Relaxed structures: Ia-3 In2O3(100) on Fm-3m PbSe(100)

1 cell of In2O3(100) on 5 of PbSe(100), with [010] along [01-3]; the film is strained by −4.3% and −4.3% in the plane and +4.2% along its normal. The learned potential PET-MAD placed the film on the substrate, for up to three pairs of terminations. DFT then relaxed up to 6 Å on each side of the interface, with the rest of the substrate held and the rest of the film rigid, and the same atoms of each slab alone.

The interface (64 In, 96 O, 40 Pb and 40 Se atoms), relaxed in r2SCAN+rVV10:
240
Lattice="4.3452 8.6904 0 -8.6904 4.3452 0 0 0 60.48" pbc="T T F"
Pb -2.178 2.171 7.432
Se -4.348 4.338 7.412
Se -0.002 4.338 7.412
Pb -6.523 6.516 7.432
Pb -2.178 6.516 7.432
Pb 2.167 6.516 7.432
Se -4.348 8.683 7.412
Se -0.003 8.683 7.412
Pb -2.178 10.861 7.432
Se -4.348 13.028 7.412
Se -2.177 2.169 10.317
Pb -4.349 4.345 10.309
Pb -0.003 4.345 10.309
Se -6.522 6.514 10.317
Se -2.177 6.514 10.317
Se 2.168 6.514 10.317
Pb -4.349 8.69 10.309
Pb -0.003 8.69 10.309
Pb 4.342 8.69 10.309
Se -2.177 10.859 10.317
Se 0 0 13.518
Pb -2.173 2.173 13.518
Se -4.345 4.345 13.518
Se 0 4.345 13.518
Pb -6.518 6.518 13.518
Pb -2.173 6.518 13.518
Pb 2.173 6.518 13.518
Se -4.345 8.69 13.518
Se 0 8.69 13.518
Pb -2.173 10.863 13.518
Pb 0 0 16.591
Se -2.173 2.173 16.591
Pb -4.345 4.345 16.591
Pb 0 4.345 16.591
Se -6.518 6.518 16.591
Se -2.173 6.518 16.591
Se 2.173 6.518 16.591
Pb -4.345 8.69 16.591
Pb 0 8.69 16.591
Se -2.173 10.863 16.591
Se 0 0 19.663
Pb -2.173 2.173 19.663
Se -4.345 4.345 19.663
Se 0 4.345 19.663
Pb -6.518 6.518 19.663
Pb -2.173 6.518 19.663
Pb 2.173 6.518 19.663
Se -4.345 8.69 19.663
Se 0 8.69 19.663
Pb -2.173 10.863 19.663
Pb 0 0 22.736
Se -2.173 2.173 22.736
Pb -4.345 4.345 22.736
Pb 0 4.345 22.736
Se -6.518 6.518 22.736
Se -2.173 6.518 22.736
Se 2.173 6.518 22.736
Pb -4.345 8.69 22.736
Pb 0 8.69 22.736
Se -2.173 10.863 22.736
Pb -2.333 6.37 25.633
Pb 2.289 6.586 25.623
Se 0.005 0.048 25.743
Se -4.338 4.348 25.72
Se 0.027 4.338 25.757
Pb -6.613 6.524 25.777
Se -4.308 8.716 25.793
Se 0.026 8.701 25.852
Pb -2.108 11.047 25.926
Pb -2.168 2.162 25.951
Pb -0.143 6.818 28.093
Pb -3.974 9.04 28.569
Se -2.415 11.43 28.817
Se -3.189 6.021 28.917
Se 2.622 6.9 28.929
Se -2.394 1.854 29.07
Se -6.758 7.409 29.267
O -0.635 8.176 29.8
Pb -4.477 3.385 30.253
Pb -0.923 4.067 30.289
Pb -0.166 0.448 30.457
In 2.458 5.257 30.956
In -2.084 7.216 30.964
In 0.805 8.626 31.192
In -5.637 6.351 31.302
O 1.257 6.561 32.029
O -0.917 2.874 32.111
O -1.666 5.499 32.148
O -3.828 7.281 32.083
O 0.205 10.576 32.106
O -7.462 5.47 32.17
O -4.636 10.302 32.202
O 2.553 8.953 32.327
O -4.928 4.742 32.493
O -6.364 8.054 32.477
O -0.895 8.112 32.551
In -2.396 2.095 33.386
In 0.683 2.814 33.469
In -3.308 5.61 33.526
In -0.198 6.313 33.522
In 2.901 7.222 33.492
In -4.549 8.621 33.544
In -1.048 9.845 33.645
In -6.637 4.329 33.666
O -3.074 3.818 34.573
O 0.496 4.575 34.601
O -2.71 9.1 34.613
O -4.177 12.414 34.573
O -0.897 2.24 34.928
O -4.341 6.928 34.916
O 1.239 7.221 34.897
O 0.606 9.914 34.942
O -1.619 11.521 34.916
O -6.938 5.95 34.971
O -1.719 6.145 35.003
O -5.283 9.952 35.013
In -1.282 4.185 35.813
In -3.481 10.746 35.834
In 0.072 0.844 36.166
In -4.227 2.988 36.17
In 1.675 5.452 36.164
In -2.658 7.609 36.171
In -5.62 6.414 36.525
In 0.901 8.552 36.511
O -2.571 3.702 37.418
O -5.191 4.444 37.353
O 0.003 4.741 37.418
O -0.932 7.746 37.354
O -6.066 8.343 37.354
O -3.102 9.398 37.417
O 2.71 9.388 37.354
O -3.81 12.08 37.418
O -7.4 5.995 37.757
O -3.857 6.792 37.755
O 1.634 6.912 37.757
O 0.144 10.221 37.757
In -2.369 2.049 38.811
In 1.045 3.442 38.811
In -6.714 4.221 38.811
In -3.61 5.001 38.812
In -0.197 6.394 38.811
In 3.217 7.787 38.812
In -4.542 8.566 38.81
In -1.438 9.346 38.811
O -0.538 2.568 39.866
O -2.028 5.875 39.866
O -5.227 10.34 39.866
O -1.686 11.137 39.867
O -5.275 5.053 40.205
O -5.982 7.734 40.205
O -0.398 8.047 40.206
O 2.175 9.087 40.204
O -3.105 3.4 40.269
O 0.538 5.043 40.268
O -3.019 8.79 40.269
O -3.894 12.688 40.268
In -1.282 4.222 41.116
In -3.456 10.739 41.117
In -0.487 1.111 41.455
In -4.834 3.283 41.456
In 2.268 5.159 41.456
In -2.077 7.333 41.456
In -5.628 6.394 41.797
In 0.891 8.566 41.796
O -7.449 5.573 42.644
O 1.327 6.616 42.643
O -3.808 7.215 42.643
O 0.452 10.515 42.643
O -0.93 2.88 42.707
O -1.638 5.562 42.707
O -4.743 10.22 42.707
O -2.169 11.259 42.708
O -4.884 4.74 43.047
O -6.373 8.048 43.047
O -0.882 8.167 43.047
O 2.661 8.965 43.045
In -2.369 2.049 44.1
In 0.735 2.828 44.101
In -6.715 4.222 44.101
In -3.301 5.614 44.102
In -0.197 6.393 44.101
In 2.907 7.174 44.102
In -4.541 8.567 44.101
In -1.127 9.96 44.101
O -3.054 3.822 45.155
O 0.487 4.62 45.156
O -2.711 9.086 45.156
O -4.2 12.393 45.156
O -6.915 5.874 45.496
O -4.342 6.914 45.493
O 1.243 7.226 45.495
O 0.536 9.907 45.495
O -0.846 2.272 45.558
O -1.721 6.171 45.558
O -5.277 9.918 45.559
O -1.635 11.561 45.558
In -1.279 4.205 46.393
In -3.468 10.751 46.395
In 0.044 0.806 46.725
In -4.266 3.029 46.723
In -2.63 7.641 46.733
In 1.717 5.412 46.751
In -5.616 6.438 47.078
In 0.887 8.541 47.074
O -5.176 4.502 47.94
O 0.051 4.663 47.942
O 2.663 9.347 47.908
O -3.123 9.39 47.94
O -2.587 3.696 48.01
O -3.883 12.079 47.999
O -0.909 7.737 48.07
O -5.979 8.37 48.056
O -7.433 6.057 48.236
O -3.789 6.818 48.31
O 1.624 6.865 48.349
O 0.094 10.229 48.272
In -2.475 2.002 49.34
In -6.83 4.338 49.279
In -1.507 9.45 49.282
In 1.153 3.414 49.433
In -3.52 5.079 49.36
In -0.152 6.239 49.359
In 3.151 7.716 49.487
In -4.422 8.482 49.554
O -0.645 2.591 50.211
O -1.647 11.359 50.242
O -1.885 5.831 50.461
O -5.051 10.271 50.513
O -5.375 5.513 50.58
O -5.754 6.954 50.69
O 1.969 9.063 50.704
O 0.715 4.954 50.822
O -2.723 8.818 50.815
O -8.286 4.144 50.876
O -3.247 3.534 50.989
In -1.137 4.194 51.536
In -3.342 10.758 51.572
In -0.804 1.209 51.919
In -5.041 3.531 51.918
O -2.142 11.538 53.08

The strained slab of Ia-3 In2O3(100) alone (64 In and 96 O atoms), relaxed in r2SCAN+rVV10:
160
Lattice="4.3452 8.6904 0 -8.6904 4.3452 0 0 0 38.4" pbc="T T F"
O -5.935 7.896 7.61
O -0.511 7.965 7.615
In -1.854 7.095 8.819
In -6.073 9.495 8.812
In -5.768 6.467 9.059
In 0.754 8.663 9.057
O 1.392 6.545 9.71
O -3.699 7.232 9.728
O -7.647 5.725 9.895
O 0.211 10.605 9.9
O -1.566 5.335 9.971
O -4.505 10.317 9.979
O -5.048 4.846 10.162
O 2.483 9.059 10.159
O -6.267 8.094 10.436
O -0.833 8.072 10.443
In -3.329 5.55 11.185
In 2.954 7.259 11.181
In -2.511 2.018 11.255
In -6.756 4.369 11.255
In -0.127 6.271 11.288
In -4.407 8.604 11.298
In 0.799 2.83 11.355
In -1.089 9.918 11.361
O -3.091 3.806 12.319
O -4.196 12.454 12.315
O 0.508 4.571 12.401
O -2.658 9.112 12.404
O -0.892 2.276 12.594
O -4.304 6.896 12.641
O 1.292 7.222 12.637
O -1.655 11.608 12.597
O -1.708 6.133 12.742
O -5.234 9.954 12.748
O -6.925 5.9 12.76
O 0.516 9.918 12.762
In -1.302 4.224 13.577
In -3.462 10.771 13.577
In 0.075 0.848 13.921
In -4.278 3.003 13.923
In 1.731 5.474 13.915
In -2.638 7.591 13.914
In -5.598 6.421 14.267
In 0.895 8.542 14.267
O -5.187 4.452 15.104
O -0.927 7.755 15.105
O -6.062 8.352 15.104
O 2.715 9.397 15.104
O -2.566 3.711 15.168
O 0.008 4.75 15.169
O -3.098 9.407 15.168
O -3.806 12.089 15.168
O -7.396 6.004 15.508
O -3.853 6.801 15.506
O 1.639 6.921 15.508
O 0.149 10.23 15.508
In -2.364 2.058 16.562
In 1.05 3.451 16.562
In -6.71 4.23 16.562
In -3.606 5.01 16.563
In -0.193 6.403 16.562
In 3.221 7.796 16.563
In -4.537 8.575 16.561
In -1.434 9.354 16.562
O -0.534 2.577 17.617
O -2.023 5.884 17.617
O -5.223 10.349 17.616
O -1.681 11.146 17.617
O -3.1 3.409 18.02
O -5.27 5.062 17.956
O 0.542 5.052 18.019
O -5.977 7.743 17.956
O -0.393 8.056 17.957
O -3.014 8.798 18.02
O 2.18 9.096 17.954
O -3.89 12.697 18.019
In -1.278 4.231 18.867
In -3.451 10.748 18.868
In -0.483 1.12 19.206
In -4.829 3.291 19.207
In 2.272 5.168 19.207
In -2.073 7.342 19.207
In -5.624 6.403 19.548
In 0.896 8.575 19.547
O -7.445 5.582 20.395
O 1.331 6.625 20.394
O -3.803 7.224 20.394
O 0.456 10.524 20.394
O -0.925 2.889 20.457
O -1.634 5.571 20.458
O -4.739 10.229 20.458
O -2.165 11.268 20.459
O -4.879 4.749 20.797
O -6.369 8.057 20.798
O -0.878 8.176 20.798
O 2.665 8.974 20.796
In -2.365 2.058 21.851
In 0.739 2.837 21.852
In -6.71 4.231 21.851
In -3.297 5.623 21.853
In -0.192 6.402 21.852
In 2.912 7.183 21.853
In -4.537 8.576 21.852
In -1.123 9.969 21.852
O -3.05 3.831 22.906
O 0.491 4.628 22.907
O -2.707 9.095 22.906
O -4.196 12.402 22.907
O -6.911 5.883 23.247
O -4.338 6.923 23.244
O 1.247 7.235 23.246
O 0.54 9.916 23.246
O -0.842 2.281 23.309
O -1.717 6.18 23.309
O -5.273 9.927 23.309
O -1.63 11.57 23.309
In -1.274 4.213 24.144
In -3.463 10.76 24.145
In 0.048 0.815 24.476
In -4.262 3.038 24.474
In 1.721 5.421 24.502
In -2.626 7.65 24.484
In -5.612 6.447 24.829
In 0.891 8.55 24.825
O -5.172 4.511 25.691
O 0.056 4.671 25.693
O -3.119 9.399 25.69
O 2.667 9.356 25.659
O -3.879 12.088 25.75
O -2.582 3.705 25.761
O -0.905 7.746 25.821
O -5.975 8.379 25.807
O -7.429 6.066 25.987
O 0.098 10.238 26.023
O -3.785 6.827 26.061
O 1.628 6.874 26.1
In -6.826 4.347 27.029
In -1.503 9.459 27.032
In -2.47 2.011 27.09
In -3.515 5.088 27.11
In -0.147 6.248 27.11
In 1.158 3.422 27.184
In 3.156 7.725 27.238
In -4.418 8.491 27.304
O -0.641 2.6 27.961
O -1.643 11.368 27.993
O -1.881 5.84 28.212
O -5.371 5.522 28.331
O -5.047 10.279 28.263
O -5.749 6.963 28.441
O 1.973 9.072 28.455
O -8.282 4.152 28.627
O 0.719 4.963 28.573
O -2.719 8.827 28.566
O -3.242 3.543 28.74
In -1.133 4.202 29.287
In -3.338 10.767 29.323
In -0.8 1.218 29.67
In -5.037 3.54 29.669
O -2.138 11.547 30.831

The interface (64 In, 96 O, 40 Pb and 40 Se atoms), relaxed in r2SCAN+rVV10:
240
Lattice="4.3452 8.6904 0 -8.6904 4.3452 0 0 0 60.48" pbc="T T F"
Se -4.348 4.338 6.84
Se -0.002 4.338 6.84
Se -4.348 8.683 6.84
Se -0.003 8.683 6.84
Se -4.348 13.028 6.84
Pb -2.178 2.171 6.861
Pb -6.523 6.516 6.861
Pb -2.178 6.516 6.861
Pb 2.167 6.516 6.861
Pb -2.178 10.861 6.861
Se -2.177 2.169 9.745
Pb -4.349 4.345 9.738
Pb -0.003 4.345 9.738
Se -6.522 6.514 9.745
Se -2.177 6.514 9.745
Se 2.168 6.514 9.745
Pb -4.349 8.69 9.738
Pb -0.003 8.69 9.738
Pb 4.342 8.69 9.738
Se -2.177 10.859 9.745
Se 0 0 12.947
Pb -2.173 2.173 12.947
Se -4.345 4.345 12.947
Se 0 4.345 12.947
Pb -6.518 6.518 12.947
Pb -2.173 6.518 12.947
Pb 2.173 6.518 12.947
Se -4.345 8.69 12.947
Se 0 8.69 12.947
Pb -2.173 10.863 12.947
Pb 0 0 16.019
Se -2.173 2.173 16.019
Pb -4.345 4.345 16.019
Pb 0 4.345 16.019
Se -6.518 6.518 16.019
Se -2.173 6.518 16.019
Se 2.173 6.518 16.019
Pb -4.345 8.69 16.019
Pb 0 8.69 16.019
Se -2.173 10.863 16.019
Se 0 0 19.092
Pb -2.173 2.173 19.092
Se -4.345 4.345 19.092
Se 0 4.345 19.092
Pb -6.518 6.518 19.092
Pb -2.173 6.518 19.092
Pb 2.173 6.518 19.092
Se -4.345 8.69 19.092
Se 0 8.69 19.092
Pb -2.173 10.863 19.092
Pb 0 0 22.165
Se -2.173 2.173 22.165
Pb -4.345 4.345 22.165
Pb 0 4.345 22.165
Se -6.518 6.518 22.165
Se -2.173 6.518 22.165
Se 2.173 6.518 22.165
Pb -4.345 8.69 22.165
Pb 0 8.69 22.165
Se -2.173 10.863 22.165
Se -4.351 4.319 25.11
Se 0.014 4.346 25.07
Pb -2.129 10.893 25.113
Pb 2.124 6.468 25.248
Pb -2.178 2.167 25.304
Pb -2.174 6.483 25.281
Pb -6.516 6.505 25.364
Se -4.352 8.727 25.355
Se -0.008 8.675 25.404
Se -4.318 12.977 25.369
Se -2.19 2.058 28.224
Se -2.257 6.546 28.199
Pb -0.045 0.09 28.331
Pb -0.063 4.275 28.256
Pb -4.384 8.53 28.3
Pb -4.196 4.415 28.354
Se -6.527 6.537 28.384
Pb 0.062 8.604 28.416
Se 2.081 6.559 28.694
Se -2.39 10.854 29.504
O -3.457 4.12 30.386
O -0.29 4.735 30.358
In 1.149 5.739 31.393
In -4.683 2.938 31.481
In -3.811 10.827 31.722
In -1.809 4.391 31.771
O -5.676 9.754 32.214
O 0.845 7.419 32.544
O -1.121 2.429 32.587
O -6.392 3.209 32.589
O -2.411 6.329 32.606
O 0.04 9.952 32.604
O -4.624 12.359 32.912
O -0.015 4.918 33.036
O -3.191 9.328 33.028
O -3.489 3.834 33.079
In -0.752 6.749 33.843
In -2.747 2.013 33.876
In 2.392 7.339 33.923
In -4.92 8.834 34.012
In -1.539 10.133 33.991
In 0.13 3.161 34.08
In -7.348 4.263 34.089
In -3.659 5.609 34.108
O 1.907 3.853 34.968
O -5.423 4.916 35.009
O -1.373 8.371 35.086
O 2.257 9.063 35.075
O -7.944 5.796 35.34
O -4.267 7.342 35.336
O -2.042 5.749 35.447
O 0.813 6.784 35.401
O -5.242 10.42 35.373
O 0.046 10.663 35.444
O -2.626 11.383 35.438
O -1.461 3.018 35.451
In -6.092 6.561 36.265
In 0.428 8.714 36.285
In -0.967 1.277 36.639
In -5.277 3.416 36.616
In 1.767 5.352 36.599
In -2.542 7.497 36.627
In -1.756 4.387 36.995
In -3.937 10.896 36.994
O -3.575 3.564 37.813
O 0.067 5.207 37.812
O -3.49 8.953 37.812
O -4.365 12.852 37.812
O -5.746 5.216 37.875
O -6.454 7.899 37.876
O -0.869 8.211 37.876
O 1.705 9.25 37.877
O -1.009 2.731 38.215
O -2.499 6.04 38.215
O 2.992 6.159 38.216
O -2.155 11.301 38.214
In -2.841 2.213 39.269
In 0.573 3.606 39.271
In -7.185 4.385 39.269
In -4.082 5.164 39.27
In -0.667 6.558 39.27
In 2.747 7.952 39.27
In -5.013 8.73 39.27
In -1.909 9.51 39.271
O 0.82 1.814 40.324
O -4.329 6.956 40.325
O 1.163 7.077 40.324
O -0.326 10.384 40.325
O -3.041 3.866 40.664
O -5.662 4.608 40.727
O -0.468 4.905 40.662
O -1.403 7.909 40.727
O -6.538 8.507 40.727
O -3.573 9.562 40.664
O 2.24 9.553 40.727
O -4.28 12.243 40.664
In -6.099 6.558 41.576
In 0.419 8.731 41.574
In -0.376 0.978 41.915
In -4.721 3.151 41.915
In 1.214 5.62 41.913
In -3.132 7.792 41.914
In -1.752 4.384 42.255
In -3.926 10.903 42.256
O -1.317 2.435 43.102
O -2.192 6.334 43.102
O -5.748 10.082 43.102
O -2.106 11.725 43.102
O -7.387 6.039 43.166
O -4.813 7.077 43.166
O 0.772 7.389 43.165
O 0.064 10.071 43.166
O -3.526 3.986 43.506
O 0.017 4.784 43.504
O 4.019 8.212 43.505
O -3.182 9.249 43.505
In -2.84 2.212 44.559
In 0.264 2.993 44.56
In -7.185 4.386 44.56
In -3.771 5.779 44.56
In -0.667 6.558 44.559
In 2.436 7.337 44.559
In -5.013 8.731 44.559
In -1.6 10.123 44.56
O 1.847 3.867 45.614
O -5.354 4.905 45.614
O -1.353 8.331 45.614
O 2.188 9.129 45.615
O -1.4 3.045 45.953
O -7.921 5.737 46.017
O -2.107 5.726 45.953
O 0.855 6.781 46.017
O -4.278 7.38 46.016
O -5.214 10.383 45.954
O -0.02 10.68 46.017
O -2.641 11.423 45.952
In -6.099 6.559 46.832
In 0.418 8.73 46.844
In -0.929 1.253 47.212
In -5.302 3.456 47.189
In 1.792 5.314 47.189
In -2.578 7.518 47.212
In -3.926 10.903 47.523
In -1.754 4.385 47.563
O -5.804 5.19 48.368
O -6.397 7.925 48.37
O -3.541 8.961 48.385
O -4.312 12.846 48.385
O -3.575 3.611 48.492
O 0.065 5.162 48.492
O -0.893 8.242 48.456
O 1.729 9.22 48.457
O 2.967 6.178 48.725
O -2.131 11.283 48.725
O -1.051 2.742 48.87
O -2.458 6.031 48.869
In -2.884 2.136 49.806
In 0.726 3.469 49.774
In -4.236 5.304 49.768
In -0.624 6.634 49.808
In 2.816 7.912 49.813
In -1.977 9.549 49.815
In -7.092 4.229 49.965
In -5.107 8.887 49.963
O -7.787 6.055 50.784
O -4.416 7.062 50.784
O 1.129 7.16 50.771
O -0.292 10.305 50.775
O -3.482 9.611 51.203
O -4.372 12.196 51.204
O 1.951 4.216 51.253
O -5.458 4.557 51.25
O -2.147 1.114 51.647
O -1.359 7.66 51.647
In 0.421 8.731 51.875
In -6.098 6.556 52.304
In -0.199 0.843 52.394
In -3.31 7.928 52.391
O -7.598 5.958 53.642
O -4.594 7.146 53.641

The strained slab of Ia-3 In2O3(100) alone (64 In and 96 O atoms), relaxed in r2SCAN+rVV10:
160
Lattice="4.3452 8.6904 0 -8.6904 4.3452 0 0 0 38.4" pbc="T T F"
O -3.257 3.788 7.484
O -0.25 4.97 7.484
In -4.549 3.014 8.725
In 1.04 5.747 8.725
In -1.754 4.38 8.802
In -3.927 10.9 9.207
O -6.494 3.288 9.471
O -5.704 9.82 9.47
O -1.121 2.405 9.858
O -2.387 6.357 9.858
O 0.863 7.44 9.906
O -0.026 10.012 9.906
O -3.472 3.866 10.35
O -0.037 4.895 10.35
O -3.219 9.353 10.35
O -4.634 12.446 10.351
In -2.749 2.048 11.14
In -0.759 6.714 11.14
In 0.113 3.128 11.34
In -7.234 4.296 11.303
In -3.621 5.634 11.339
In 2.365 7.363 11.297
In -4.965 8.812 11.303
In -1.528 10.089 11.297
O 1.895 3.847 12.243
O -5.404 4.916 12.243
O -1.378 8.351 12.385
O 2.215 9.101 12.386
O -7.922 5.774 12.622
O -4.277 7.334 12.621
O -1.453 3.014 12.742
O -2.056 5.748 12.742
O 0.803 6.782 12.736
O -5.239 10.402 12.668
O 0.034 10.671 12.736
O -2.615 11.396 12.667
In -6.099 6.554 13.542
In 0.418 8.726 13.584
In -0.957 1.277 13.917
In -5.273 3.423 13.895
In 1.765 5.339 13.896
In -2.552 7.485 13.917
In -1.754 4.381 14.277
In -3.927 10.898 14.264
O -3.575 3.561 15.097
O 0.067 5.203 15.097
O -3.49 8.949 15.096
O -4.365 12.848 15.097
O -5.746 5.213 15.16
O -6.454 7.895 15.161
O -0.869 8.207 15.161
O 1.705 9.246 15.161
O -1.009 2.727 15.5
O -2.499 6.036 15.5
O 2.992 6.155 15.5
O -2.155 11.297 15.498
In -2.84 2.209 16.554
In 0.573 3.602 16.555
In -7.185 4.381 16.553
In -4.081 5.16 16.554
In -0.667 6.554 16.554
In 2.747 7.947 16.555
In -5.013 8.726 16.554
In -1.909 9.506 16.555
O 0.82 1.81 17.609
O -4.329 6.952 17.61
O 1.163 7.073 17.609
O -0.326 10.38 17.609
O -3.041 3.862 17.949
O -0.468 4.901 17.947
O -3.573 9.558 17.948
O -4.28 12.239 17.948
O -5.662 4.604 18.012
O -1.403 7.905 18.012
O -6.537 8.503 18.012
O 2.24 9.549 18.011
In -6.099 6.554 18.86
In 0.419 8.727 18.859
In -0.375 0.974 19.199
In -4.721 3.147 19.199
In 1.214 5.616 19.198
In -3.132 7.788 19.199
In -1.752 4.38 19.539
In -3.926 10.899 19.54
O -1.317 2.431 20.386
O -2.192 6.33 20.387
O 0.772 7.385 20.45
O -5.748 10.078 20.387
O -2.106 11.72 20.387
O -7.387 6.035 20.451
O -4.813 7.073 20.451
O 0.064 10.067 20.451
O -3.526 3.982 20.79
O 0.017 4.78 20.788
O 4.019 8.208 20.79
O -3.182 9.245 20.79
In -2.84 2.208 21.844
In 0.264 2.989 21.845
In -7.185 4.382 21.844
In -3.771 5.775 21.844
In -0.667 6.554 21.843
In 2.436 7.333 21.844
In -5.013 8.727 21.844
In -1.599 10.119 21.845
O 1.847 3.863 22.899
O -5.354 4.901 22.899
O -1.353 8.327 22.899
O 2.189 9.125 22.899
O -1.4 3.041 23.238
O -2.107 5.721 23.238
O -5.214 10.38 23.239
O -2.641 11.419 23.237
O -7.921 5.733 23.302
O 0.856 6.777 23.302
O -4.278 7.376 23.301
O -0.02 10.676 23.301
In -6.099 6.555 24.117
In 0.419 8.726 24.129
In -0.929 1.249 24.497
In -5.302 3.452 24.473
In 1.793 5.311 24.474
In -2.578 7.514 24.496
In -1.754 4.381 24.848
In -3.926 10.899 24.808
O -5.804 5.186 25.652
O -6.397 7.921 25.654
O -0.893 8.238 25.741
O -3.541 8.957 25.669
O 1.73 9.216 25.741
O -4.312 12.842 25.67
O -3.575 3.607 25.777
O 0.065 5.158 25.776
O 2.967 6.173 26.009
O -2.131 11.279 26.01
O -1.051 2.738 26.155
O -2.457 6.027 26.154
In -2.883 2.132 27.091
In 0.726 3.465 27.058
In -4.235 5.3 27.053
In -0.624 6.63 27.093
In 2.816 7.909 27.098
In -1.977 9.545 27.099
In -7.091 4.225 27.249
In -5.106 8.883 27.248
O -7.787 6.051 28.069
O -4.415 7.058 28.069
O 1.129 7.155 28.056
O -0.292 10.301 28.059
O 1.951 4.213 28.538
O -5.458 4.553 28.535
O -3.482 9.607 28.488
O -4.372 12.192 28.489
O -2.146 1.11 28.931
O -1.359 7.656 28.932
In 0.421 8.727 29.159
In -6.098 6.552 29.589
In -0.199 0.839 29.679
In -3.31 7.924 29.676
O -7.598 5.954 30.927
O -4.594 7.142 30.926
